Relaxed structures: amorphous SiO2/HfO2 with an oxide layer of 75% Ho and 25% W

Each slab has the added oxide between SiO2 below and HfO2 above. Learned potentials melted, quenched and relaxed it. DFT then relaxed only its middle, for up to 12 steps.

A slab (Hf24Ho6O111Si24W2), relaxed in r2SCAN:
167
Lattice="10.5 0 0 0 10.5 0 0 0 30" pbc="T T F"
O 1.223 1.496 5.484
O 0.797 4.043 5.476
O 8.543 4.627 5.452
O 10.306 6.548 5.474
O 5.775 4.204 5.713
O 3.434 2.932 5.768
O 0.224 9.252 5.812
Si 10.056 5 5.957
Si 1.808 2.898 6.092
Si 1.114 0.074 6.265
Si 7.151 4.893 6.276
O 6.842 6.506 6.309
O 2.092 7.518 6.305
O 2.669 10.062 6.318
Si 0.482 7.724 6.357
O 4.549 8.046 6.614
Si 4.738 3.371 6.67
Si 3.081 8.616 6.952
Si 5.918 7.465 7.245
O 5.706 2.26 7.441
O 0.391 0.531 7.633
O 10.038 4.964 7.588
O 1.788 3.089 7.73
O 7.397 4.171 7.723
O 6.677 8.809 7.727
O 8.363 1.619 7.818
O 4.088 4.281 7.867
O 0.072 7.45 7.932
Si 7.131 2.637 8.208
Si 9.507 0.617 8.44
O 5.611 6.534 8.538
O 2.691 8.867 8.518
O 8.942 9.605 8.545
Si 2.647 4.184 8.602
O 1.87 5.605 8.592
Si 0.286 5.98 8.613
Si 7.537 9.067 9.073
O 6.837 0.01 9.588
O 9.953 1.086 9.916
O 4.714 2.063 9.924
O 7.28 2.659 9.856
Si 3.32 8.974 10.028
O 2.766 3.79 10.143
O 10.198 5.771 10.103
Si 5.662 6.978 10.084
O 7.037 7.935 10.152
O 4.425 10.105 10.227
Si 5.561 0.701 10.323
O 4.194 7.648 10.433
Si 3.731 2.815 10.996
O 5.869 5.687 10.974
O 2.127 9.503 11.024
Si 9.669 0.482 11.367
Si 7.305 2.348 11.472
O 9.222 9.479 11.516
O 2.782 1.663 11.607
Si 10.124 5.12 11.58
O 6.165 1.202 11.755
O 10.214 3.615 11.869
Si 2.148 0.272 12.099
O 8.643 1.57 12.088
O 4.471 3.747 12.098
O 7.045 3.738 12.217
O 0.515 0.647 12.346
Si 5.755 4.765 12.319
O 9.952 6.248 12.642
Ho 9.76 8.27 13.232
O 2.817 10.336 13.447
O 5.824 5.723 13.581
Ho 10.089 2.163 13.922
O 0.968 3.766 14.219
O 8.386 3.384 14.487
O 8.094 8.696 14.495
O 2.986 5.586 14.765
O 0.624 8.551 14.822
Ho 6.125 7.375 15.039
O 3.754 8.12 15.085
O 0.975 1.046 15.435
Hf 2.592 9.938 15.398
W 1.429 4.896 15.484
O 8.758 0.608 15.681
O 7.689 6.033 15.745
O 10.399 5.839 15.801
Si 8.018 9.638 15.849
W 7.681 4.25 15.884
Si 3.485 6.75 15.884
O 6.077 3.715 16.372
O 6.537 9.262 16.353
O 4.046 10.481 16.416
O 4.876 6.339 16.555
Hf 0.267 7.715 16.647
O 2.088 6.753 16.719
O 1.865 3.85 16.793
O 9.086 9.053 17.015
Hf 10.427 0.61 17.053
O 1.388 9.479 17.115
O 8.751 3.698 17.187
Ho 5.163 9.729 18.199
O 0.169 2.108 18.341
Ho 5.213 4.423 18.428
O 7.266 0.231 18.718
O 0.097 7.715 18.657
O 3.317 5.442 18.787
O 7.206 5.494 18.763
O 3.186 0.196 18.875
O 10.37 5.019 19.018
O 10.397 10.242 19.016
Ho 1.789 3.893 19.05
O 3.693 8.202 19.149
Hf 8.587 4.036 19.244
Hf 8.56 9.178 19.241
O 3.885 2.901 19.282
O 6.695 8.246 19.28
Hf 1.861 9.193 19.257
O 6.704 3.018 19.374
Hf 0.023 1.296 20.379
Hf 3.387 1.392 20.406
Hf 7.079 1.354 20.366
Hf 0.018 6.513 20.392
Hf 3.354 6.581 20.359
Hf 7.061 6.632 20.397
O 8.907 2.496 20.506
O 1.612 2.457 20.633
O 8.841 7.747 20.602
O 5.233 5.708 20.749
O 1.648 7.766 20.664
O 5.255 0.445 20.752
O 1.733 5.282 20.899
O 8.658 5.267 20.921
O 1.688 10.448 20.907
O 8.672 10.469 20.883
O 3.468 1.239 22.54
O 6.973 1.239 22.54
O 10.461 1.242 22.545
O 3.477 6.494 22.546
O 6.972 6.492 22.549
O 10.471 6.494 22.554
O 3.472 3.966 22.731
O 6.971 3.964 22.74
O 10.469 3.968 22.743
O 3.468 9.214 22.739
O 6.971 9.211 22.741
O 10.467 9.214 22.746
Hf 1.722 5.084 23.03
Hf 5.222 5.083 23.028
Hf 8.719 5.084 23.035
Hf 1.718 10.331 23.029
Hf 5.22 10.328 23.023
Hf 8.717 10.331 23.029
Hf 3.47 2.496 24.122
Hf 6.968 2.491 24.126
Hf 10.468 2.496 24.13
Hf 3.47 7.745 24.132
Hf 6.969 7.744 24.136
Hf 10.469 7.747 24.139
O 1.717 1.204 24.496
O 5.22 1.2 24.492
O 8.715 1.201 24.503
O 5.221 6.45 24.505
O 1.728 6.452 24.504
O 8.719 6.452 24.511
O 1.723 3.644 24.552
O 5.217 3.642 24.552
O 8.717 3.643 24.56
O 1.719 8.896 24.56
O 5.219 8.893 24.556
O 8.717 8.895 24.564

A slab (Hf24Ho6O111Si24W2), relaxed in r2SCAN:
167
Lattice="10.5 0 0 0 10.5 0 0 0 30" pbc="T T F"
O 5.078 5.465 5.531
O 4.267 8.167 5.478
O 4.216 2.88 5.606
O 3.462 0.288 5.72
O 9.48 2.924 5.918
O 1.594 2.156 6
O 6.843 3.628 5.97
O 1.657 8.867 6.117
Si 5.261 3.991 6.231
Si 5.203 6.975 6.157
Si 3.259 9.254 6.228
Si 3.172 1.799 6.277
O 6.788 7.422 6.259
O 10.28 0.239 6.353
O 8.656 5.58 6.44
Si 0.085 1.847 6.549
Si 8.335 3.964 6.545
O 9.494 8.159 6.489
Si 0.212 9.227 6.84
Si 8.275 7.118 6.921
O 4.516 6.729 7.596
O 4.916 3.97 7.843
O 3.715 9.208 7.798
O 3.427 1.845 7.888
O 8.313 3.641 8.125
O 0.013 2.103 8.15
O 8.092 7.309 8.541
O 0.502 9.185 8.458
Si 3.869 7.798 8.596
Si 4.4 2.756 8.816
O 0.228 6.111 8.95
Si 9.313 2.744 9.019
O 2.362 7.375 9.024
O 5.733 1.923 9.211
Si 0.774 7.681 9.185
O 8.378 1.579 9.662
O 4.65 7.703 10.023
O 10.004 3.729 10.094
Si 8.626 7.518 10.075
O 3.574 3.082 10.16
Si 6.899 1.744 10.333
Si 10.169 5.321 10.318
O 10.178 8.037 10.356
O 8.667 5.979 10.633
O 7.794 8.578 10.983
O 6.399 0.568 11.259
O 7.158 3.04 11.352
Si 4.006 7.539 11.516
Si 3.134 2.577 11.634
O 0.495 5.651 11.632
O 2.949 8.806 11.597
O 2.567 1.021 11.666
O 3.195 6.185 11.841
O 2.12 3.671 12.222
O 6.342 5.362 12.198
Si 2.792 10.136 12.479
O 4.417 2.573 12.632
Si 7.186 4.043 12.589
O 5.236 7.664 12.597
Si 8.122 8.887 12.568
O 9.705 9.27 12.761
Si 2.498 5.127 12.903
Ho 5.952 0.872 13.249
Si 6.362 6.653 13.187
O 7.883 7.339 13.171
O 8.498 4.436 13.444
O 4.109 10.183 13.436
Ho 9.989 6.16 13.47
O 7.284 9.825 13.513
O 1.686 9.859 13.683
O 6.364 3.258 13.872
O 3.808 4.698 13.877
O 1.478 5.687 13.99
Si 0.079 9.511 14.122
Si 4.647 3.33 14.211
O 6.202 6.134 14.695
O 0.07 8.048 14.815
O 4.456 1.81 14.946
O 10.198 0.19 15.117
O 1.121 3.198 15.418
Hf 3.486 9.679 15.368
O 3.783 7.852 15.514
Ho 7.561 4.274 15.682
O 4.933 3.933 15.823
O 9.61 5.484 15.785
Ho 4.726 6.036 16.231
W 0.4 4.338 16.506
O 7.342 9.127 16.535
O 4.947 10.366 16.634
Ho 0.528 1.238 16.736
O 9.327 3.056 16.686
O 1.965 9.706 16.686
O 1.599 5.694 16.839
Hf 4.714 2.188 16.945
Ho 0.679 7.648 16.867
O 6.754 2.553 17.003
O 2.681 1.973 17.115
O 6.752 5.685 17.199
W 6.308 9.474 17.831
O 0.818 3.622 18.239
O 4.618 8.399 18.349
O 9.575 1.041 18.432
O 9.597 7.306 18.359
Hf 8.096 2.431 18.491
O 4.127 3.828 18.481
O 6.886 0.479 18.67
Hf 7.883 6.23 18.746
O 8.76 4.367 18.808
Hf 2.875 9.624 18.765
O 4.219 0.937 18.861
O 6.971 8.139 18.949
O 1.438 8.276 18.889
O 1.555 0.637 19.093
Hf 2.527 2.518 19.08
O 6.393 2.776 19.848
O 6.278 5.938 19.965
Hf 10.314 4.299 20.211
Hf 5.015 4.381 20.225
O 0.967 5.823 20.157
Hf 0.031 7.587 20.201
Hf 10.378 0.886 20.283
Hf 5.231 7.785 20.342
Hf 5.49 1.024 20.432
O 1.013 2.665 20.495
O 8.955 2.395 20.567
O 3.908 6.082 20.639
O 8.963 6.149 20.632
O 3.407 9.277 20.608
O 9.741 9.505 20.639
O 3.861 2.583 20.712
O 5.884 9.627 20.687
O 1.92 0.794 22.23
O 7.17 0.791 22.23
O 1.92 4.292 22.231
O 7.168 4.293 22.231
O 1.92 7.793 22.229
O 7.17 7.789 22.229
O 4.448 0.793 22.43
O 9.7 0.79 22.429
O 4.448 4.296 22.43
O 9.698 4.287 22.43
O 4.449 7.793 22.428
O 9.699 7.79 22.427
Hf 3.337 2.544 22.714
Hf 8.587 2.539 22.715
Hf 3.337 6.045 22.715
Hf 8.588 6.04 22.714
Hf 3.337 9.542 22.714
Hf 8.588 9.541 22.714
Hf 0.676 0.788 23.817
Hf 5.923 0.791 23.817
Hf 0.674 4.288 23.817
Hf 5.922 4.293 23.818
Hf 0.673 7.789 23.816
Hf 5.925 7.791 23.816
O 1.971 2.54 24.187
O 4.777 2.545 24.242
O 7.218 2.541 24.186
O 10.03 2.538 24.242
O 1.971 6.043 24.188
O 4.78 6.045 24.241
O 7.222 6.044 24.189
O 10.031 6.039 24.239
O 1.971 9.541 24.187
O 4.779 9.541 24.241
O 7.22 9.544 24.186
O 10.03 9.539 24.241

A slab (Hf24Ho6O111Si24W2), relaxed in r2SCAN:
167
Lattice="10.5 0 0 0 10.5 0 0 0 30" pbc="T T F"
O 6.141 0.869 5.423
O 4.824 8.987 5.543
O 6.362 3.542 5.649
O 5.346 5.989 5.601
O 8.602 1.873 5.709
O 3.577 0.885 6.043
Si 7.016 2.098 6.049
Si 4.957 0.007 6.151
O 0.947 1.643 6.183
O 10.083 3.88 6.172
O 9.335 6.486 6.233
Si 5.143 7.518 6.21
O 1.465 5.712 6.277
Si 9.977 2.309 6.518
Si 5.979 4.816 6.579
Si 10.425 5.354 6.729
O 6.708 7.78 6.691
O 1.809 9.721 6.835
Si 2.174 0.802 6.863
Si 7.979 6.825 7.109
O 3.753 7.246 7.074
O 7.331 5.355 7.298
Si 2.366 6.455 7.428
O 6.782 2.084 7.662
O 5.356 10.391 7.748
O 5.014 4.557 7.859
O 1.222 7.476 7.973
O 9.706 1.882 8.065
Si 1.21 9.049 8.183
O 10.347 5.186 8.344
O 8.545 7.534 8.429
Si 6.513 0.741 8.519
O 2.41 1.189 8.459
O 10.334 9.829 8.458
O 7.905 10.429 8.538
O 2.702 5.34 8.555
Si 9.359 0.531 8.899
Si 4.13 4.897 9.176
O 2.05 9.47 9.562
Si 2.638 0.467 9.882
Si 10.124 4.724 9.871
O 6.132 1.244 9.984
O 8.903 3.755 10.044
O 4.802 6.063 10.026
Si 8.567 7.311 10.048
O 3.615 3.63 10.107
O 9.493 0.721 10.507
O 9.779 6.27 10.539
O 1.004 4.139 10.56
O 3.977 0.281 10.723
O 7.218 6.709 10.665
O 1.945 1.611 10.908
O 8.859 8.674 10.884
Si 2.291 3.254 10.994
Si 5.892 5.952 11.239
Si 5.673 0.331 11.28
O 5.722 9.176 11.283
O 6.164 4.46 11.643
Si 8.812 10.161 11.579
Ho 7.738 3.078 11.696
O 7.393 0.361 11.896
O 5.241 6.842 12.463
O 5.266 1.16 12.613
O 2.697 3.354 12.602
Si 5.22 8.461 12.64
O 9.05 4.451 12.77
Ho 10.034 6.361 12.92
O 1.55 5.677 12.98
O 9.548 10.061 12.985
Ho 3.104 0.709 13.055
O 3.733 8.943 13.062
O 0.792 8.138 13.404
O 7.893 2.417 13.754
Si 1.921 4.3 13.784
O 6.281 8.855 13.825
Si 0.218 9.543 14.024
O 1.386 0.12 14.069
O 0.717 3.361 14.225
Ho 2.692 7.289 14.2
Ho 6.607 0.875 14.385
Hf 9.237 3.621 14.626
O 4.209 0.861 14.944
O 2.743 4.953 15.047
O 9.683 5.723 14.952
O 10.007 9.166 15.426
Si 6.209 8.543 15.489
O 9.466 1.581 15.645
O 4.668 8.024 15.756
O 7.255 7.37 15.854
O 1.988 8.011 16.043
O 6.601 9.984 16.041
O 5.933 2.374 16.108
O 7.853 4.221 16.12
Hf 8.568 6.118 16.563
W 4.383 1.444 16.675
O 2.94 2.465 16.844
O 0.157 3.494 16.916
Hf 0.409 8.678 17.126
W 9.928 1.883 17.317
Ho 2.324 4.598 17.269
Hf 3.552 8.43 17.463
O 4.312 10.394 17.545
O 10.085 6.926 17.612
Hf 6.437 3.727 17.706
O 10.202 0.07 17.801
O 4.754 4.872 18.04
O 8.31 2.135 18.104
O 2.021 9.619 18.079
O 2.581 6.673 18.232
O 7.666 5.417 18.289
O 5.089 2.194 18.381
O 0.81 1.938 18.904
O 4.822 7.885 18.88
O 0.988 4.746 19.062
O 0.366 8.54 19.539
Hf 4.442 6.176 19.631
O 6.843 3.416 19.733
Hf 0.931 10.435 19.668
Hf 0.962 6.666 19.821
Hf 4.289 1.754 20.199
Hf 8.014 1.787 20.225
O 3.009 3.246 20.234
Hf 8.007 5.056 20.192
Hf 0.966 3.29 20.36
O 9.348 3.393 20.448
O 2.727 0.514 20.551
O 9.668 0.604 20.605
O 6.203 0.933 20.643
O 6.178 5.827 20.642
O 9.735 6.001 20.65
O 2.703 6.101 20.699
O 0.952 2.014 22.29
O 4.446 2.016 22.288
O 7.954 2.013 22.287
O 0.951 7.263 22.285
O 4.446 7.265 22.285
O 7.954 7.263 22.282
O 0.956 4.735 22.481
O 4.453 4.739 22.48
O 7.956 4.737 22.474
O 0.955 9.987 22.479
O 4.454 9.991 22.479
O 7.955 9.988 22.48
Hf 2.704 0.608 22.772
Hf 6.205 0.605 22.771
Hf 9.706 0.605 22.772
Hf 2.704 5.856 22.771
Hf 6.206 5.855 22.766
Hf 9.706 5.854 22.767
Hf 0.955 3.27 23.874
Hf 4.454 3.273 23.871
Hf 7.956 3.271 23.867
Hf 0.954 8.518 23.869
Hf 4.453 8.522 23.869
Hf 7.955 8.518 23.868
O 2.703 1.98 24.244
O 6.203 1.981 24.239
O 9.705 1.978 24.242
O 2.702 7.23 24.24
O 6.204 7.229 24.234
O 9.704 7.226 24.237
O 2.707 4.422 24.301
O 6.207 4.421 24.294
O 9.703 4.42 24.297
O 2.705 9.671 24.299
O 6.204 9.669 24.297
O 9.705 9.668 24.299

A slab (Hf24Ho6O111Si24W2), relaxed in r2SCAN:
167
Lattice="10.5 0 0 0 10.5 0 0 0 30" pbc="T T F"
O 1.266 4.502 5.472
O 9.204 5.132 5.649
O 0.423 7.21 5.581
O 2.024 1.841 5.798
O 6.231 4.824 5.837
O 7.524 7.031 5.906
O 1.295 9.807 5.865
Si 0.225 5.643 6.037
O 9.134 9.117 6.02
O 6.347 9.361 5.987
O 3.734 3.728 6.181
Si 7.704 5.474 6.244
Si 2.143 3.384 6.301
Si 0.193 8.676 6.305
O 3.873 10.435 6.389
Si 2.305 0.413 6.531
Si 7.675 8.526 6.467
Si 4.957 4.532 6.865
Si 5.14 9.681 7.062
O 4.251 5.845 7.504
O 0.579 5.734 7.63
O 1.551 3.405 7.843
O 7.866 5.01 7.792
O 4.654 8.32 7.801
O 0.396 8.59 7.897
O 2.048 0.667 8.115
O 5.615 3.677 8.082
O 7.579 8.41 8.093
O 5.914 10.472 8.264
O 7.849 2.363 8.531
Si 7.139 3.821 8.611
Si 4.088 7.032 8.591
O 10.138 0.958 8.72
Si 1.022 4.642 8.755
O 2.556 7.418 8.942
Si 7.001 9.549 9.087
Si 1.189 8.236 9.245
Si 1.085 0.592 9.372
Si 8.8 1.452 9.491
O 10.233 4.617 9.736
O 8.04 0.057 9.776
O 2.276 4.909 9.779
O 4.902 6.665 9.921
O 1.349 9.62 10.021
O 7.087 4.276 10.15
O 0.219 7.235 10.147
O 6.246 8.922 10.373
O 1.282 1.594 10.624
Si 10.213 5.851 10.841
O 9.259 2.155 10.889
Si 2.331 4.965 11.406
O 8.738 5.866 11.49
Si 4.846 6.604 11.533
Si 7.413 4.904 11.585
Si 0.06 1.565 11.741
O 0.859 5.42 11.935
O 3.425 6.001 11.947
Si 5.798 9.288 11.876
O 4.901 0.134 12.037
O 2.813 3.555 12.026
O 6.146 5.812 12.056
O 10.168 0.126 12.247
O 4.851 8.02 12.337
O 7.575 3.736 12.658
O 0.658 2.44 13.001
O 6.959 9.266 12.968
Si 2.218 2.817 13.323
Si 4.66 0.827 13.503
O 3.092 1.427 13.611
O 5.68 2.08 13.61
Ho 8.771 10.152 13.748
Si 7.068 2.887 13.948
O 10.156 8.355 14.236
O 8.266 1.82 14.272
O 2.318 3.582 14.723
O 4.689 10.268 14.711
Ho 5.778 8.288 14.967
O 6.755 3.931 15.14
O 7.664 9.261 15.487
O 10.256 0.129 15.558
O 7.461 6.507 15.72
O 2.055 9.362 15.732
O 9.681 4.449 15.8
W 0.356 8.805 15.78
Ho 2.567 1.044 15.947
O 4.533 6.638 15.919
Ho 9.468 2.097 16.162
Ho 1.518 4.808 16.348
O 0.841 7 16.373
W 8.283 5.264 16.626
Ho 5.125 4.389 16.664
O 4.134 2.293 16.774
O 1.088 2.418 16.916
O 7.662 1.282 16.975
O 5.681 8.73 17.179
Hf 7.448 9.791 17.303
O 9.801 8.72 17.397
O 7.256 4.07 17.505
O 3.255 5.222 17.767
Hf 4.308 7.223 17.814
O 9.021 6.081 18.083
O 2.552 0.379 18.283
O 5.776 5.974 18.271
O 9.418 3.148 18.424
O 0.806 5.127 18.352
O 5.965 0.548 18.549
O 9.599 0.729 18.489
Hf 0.452 7.218 18.467
O 2.372 7.858 18.499
Hf 4.182 1.745 18.696
Hf 7.536 2.177 18.878
Hf 0.713 2.121 18.959
O 5.558 3.177 19.054
O 2.696 2.942 19.307
O 7.722 9.041 19.296
O 4.377 8.606 19.695
Hf 2.308 4.844 19.82
Hf 9.469 4.718 19.916
O 0.509 8.746 19.873
Hf 2.475 9.579 19.851
Hf 6.117 4.983 19.992
Hf 9.45 9.995 19.987
Hf 5.916 9.761 20.07
O 7.747 3.63 20.248
O 4.17 0.574 20.45
O 0.788 0.69 20.442
O 0.565 3.541 20.379
O 4.144 5.7 20.411
O 0.608 6.181 20.422
O 7.713 0.836 20.47
O 7.74 6.091 20.471
O 2.438 4.828 22.081
O 5.941 4.819 22.084
O 9.438 4.823 22.081
O 2.433 10.074 22.081
O 5.939 10.07 22.086
O 9.429 10.073 22.084
O 2.438 2.098 22.283
O 5.938 2.095 22.29
O 9.436 2.098 22.285
O 5.935 7.344 22.274
O 9.433 7.348 22.271
O 2.436 7.35 22.267
Hf 0.685 0.984 22.57
Hf 4.186 0.984 22.577
Hf 7.687 0.981 22.578
Hf 0.684 6.233 22.559
Hf 4.184 6.231 22.565
Hf 7.685 6.229 22.565
Hf 2.438 3.57 23.667
Hf 5.94 3.566 23.671
Hf 9.44 3.569 23.669
Hf 2.434 8.814 23.66
Hf 5.936 8.811 23.665
Hf 9.434 8.812 23.663
O 0.687 4.858 24.032
O 4.185 4.857 24.037
O 7.69 4.856 24.039
O 0.681 10.103 24.035
O 4.181 10.102 24.039
O 7.683 10.1 24.044
O 0.689 2.418 24.098
O 4.187 2.418 24.103
O 7.689 2.416 24.106
O 0.686 7.662 24.087
O 4.182 7.662 24.091
O 7.685 7.66 24.091

A slab (Hf24Ho6O111Si24W2), relaxed in r2SCAN:
167
Lattice="10.5 0 0 0 10.5 0 0 0 30" pbc="T T F"
O 4.432 2.27 5.424
O 1.666 3.479 5.541
O 6.175 0.134 5.709
O 7.003 2.709 5.842
O 9.395 3.806 5.768
O 8.606 9.774 6.093
Si 5.783 1.675 6.151
Si 3.135 2.977 6.157
O 7.207 5.324 6.384
O 6.801 7.912 6.366
O 0.163 8.031 6.416
Si 0.353 3.848 6.492
Si 7.929 3.869 6.495
Si 7.053 9.508 6.536
O 0.58 0.2 6.65
O 3.737 4.37 6.722
Si 10.016 9.482 6.833
O 2.503 6.864 6.869
O 0.433 5.36 7.109
O 2.725 1.775 7.163
Si 6.63 6.561 7.271
Si 0.928 6.899 7.322
Si 3.577 5.791 7.468
O 0.365 2.667 7.639
O 5.041 6.431 7.56
Si 1.262 1.297 7.652
O 5.627 1.62 7.786
O 8.175 3.65 8.081
O 6.676 9.743 8.109
O 9.646 9.429 8.401
O 7.392 6.573 8.716
Si 6.426 0.661 8.843
O 2.892 5.455 8.899
O 0.65 7.372 8.877
O 1.536 0.612 9.081
O 7.923 1.244 9.106
Si 8.138 2.823 9.445
Si 10.231 8.487 9.6
Si 8.119 6.531 10.172
O 5.753 0.664 10.307
O 9.508 2.911 10.288
O 6.924 3.549 10.311
Si 3.138 4.904 10.383
O 8.924 7.915 10.371
O 9.212 5.376 10.484
Si 1.09 0.331 10.627
O 0.753 9.234 10.601
O 4.709 4.987 10.669
O 2.686 3.384 10.816
Si 6.179 4.712 11.204
O 2.315 6.039 11.182
O 6.925 6.159 11.201
Si 9.613 4.082 11.398
O 2.499 0.698 11.47
O 0.068 0.9 11.711
Si 5.64 0.994 11.893
Si 2.899 2.255 11.997
O 0.558 4.341 12.041
O 4.498 2.097 12.162
Si 1.237 5.785 12.336
O 5.201 10.035 12.479
O 6.917 1.646 12.714
O 8.675 3.694 12.663
O 6.128 4.178 12.73
O 0.175 6.829 12.826
Si 7.28 3.164 13.292
O 2.158 2.407 13.424
Ho 1.216 0.31 13.494
O 2.338 5.749 13.632
O 4.161 7.947 13.877
Si 4.656 9.472 13.876
O 3.469 10.463 14.428
O 0.656 9.107 14.661
W 3.754 6.198 14.777
O 7.326 3.355 14.903
O 5.471 5.907 14.914
O 5.913 9.83 14.881
Ho 0.603 6.937 14.965
O 0.181 4.84 15.547
O 3.478 4.542 15.617
O 1.499 0.808 15.694
O 8.554 10.104 15.728
Ho 1.561 3.176 15.891
Si 3.055 0.353 16.03
O 2.831 7.075 16.063
Ho 5.537 3.937 16.199
W 6.922 10.275 16.32
Ho 8.861 4.263 16.506
O 3.599 1.793 16.591
Ho 0.076 9.741 16.59
O 10.146 2.445 16.728
O 10.168 7.597 16.723
O 6.601 1.49 16.782
O 3.384 9.561 16.921
O 6.854 5.37 17.087
O 6.438 8.924 17.356
Hf 3.106 7.706 18.111
O 1.754 3.41 18.206
O 5.102 3.426 18.328
O 1.271 8.777 18.304
O 8.915 5.746 18.395
Hf 6.97 6.98 18.401
O 8.582 0.571 18.475
O 1.489 0.859 18.492
O 8.414 3.183 18.493
O 1.712 6.247 18.529
O 4.855 6.61 18.472
O 8.56 8.279 18.618
O 5.048 0.833 18.747
Hf 10.27 2.056 18.706
Hf 3.319 2.062 18.77
Hf 10.337 7.282 18.792
Hf 6.747 2.05 18.963
O 3.381 8.82 19.777
Hf 1.675 4.75 19.948
Hf 8.598 4.592 20.042
Hf 4.991 4.861 19.963
O 6.595 8.722 19.996
Hf 8.494 9.749 20.036
Hf 1.481 9.98 20.016
O 10.401 3.532 20.072
Hf 5.045 9.907 20.127
O 3.375 3.521 20.179
O 6.882 6.024 20.235
O 6.718 3.53 20.326
O 10.32 8.746 20.319
O 3.192 0.806 20.488
O 6.884 0.751 20.525
O 10.293 0.782 20.456
O 3.333 5.975 20.547
O 10.347 6.002 20.491
O 1.561 4.88 22.14
O 5.06 4.883 22.138
O 8.57 4.881 22.139
O 1.562 10.13 22.139
O 5.064 10.134 22.139
O 8.57 10.13 22.139
O 1.562 2.158 22.335
O 5.058 2.161 22.332
O 8.559 2.158 22.337
O 1.558 7.408 22.338
O 5.058 7.41 22.335
O 8.556 7.407 22.337
Hf 3.309 1.047 22.622
Hf 6.808 1.048 22.623
Hf 10.31 1.045 22.622
Hf 3.307 6.297 22.624
Hf 6.806 6.297 22.625
Hf 10.307 6.295 22.625
Hf 1.561 3.632 23.724
Hf 5.059 3.632 23.722
Hf 8.562 3.632 23.723
Hf 1.559 8.883 23.724
Hf 5.059 8.883 23.724
Hf 8.559 8.881 23.724
O 3.311 2.486 24.148
O 6.807 2.487 24.148
O 10.311 2.486 24.146
O 3.309 4.928 24.097
O 6.81 4.926 24.094
O 10.312 4.926 24.099
O 3.309 7.737 24.149
O 10.306 7.735 24.149
O 3.309 10.177 24.095
O 6.811 10.177 24.093
O 10.311 10.175 24.097
O 6.805 7.736 24.151
